Relaxed surfaces of Ag5Re3Hf12Os6 (Cmmm)

Miller indices refer to the conventional cell with roughly a = 42.9 Å, b = 4.6 Å, c = 4.6 Å. A slab's termination, or an adsorbate's site, needn't be the most stable one. Unless it was free, the lattice is the bulk crystal's, which may come from another functional.

A (100) slab (5 Ag, 12 Hf, 6 Os and 3 Re atoms), relaxed in r2SCAN:
26
Lattice="4.6416 0 0 0 4.64 0 0 0 34.7135" pbc="T T F"
Ag 0 0 7.302
Ag 2.321 2.32 7.338
Hf 2.321 0 9.224
Hf 0 2.32 9.224
Os 0 0 10.774
Re 2.321 2.32 10.756
Hf 2.321 0 12.43
Hf 0 2.32 12.43
Os 2.321 2.32 14.043
Os 0 0 14.051
Hf 2.321 0 15.662
Hf 0 2.32 15.662
Ag 0 0 17.357
Re 2.321 2.32 17.357
Hf 2.321 0 19.051
Hf 0 2.32 19.051
Os 0 0 20.663
Os 2.321 2.32 20.67
Hf 2.321 0 22.283
Hf 0 2.32 22.283
Os 0 0 23.94
Re 2.321 2.32 23.958
Hf 2.321 0 25.489
Hf 0 2.32 25.489
Ag 0 0 27.412
Ag 2.321 2.32 27.375
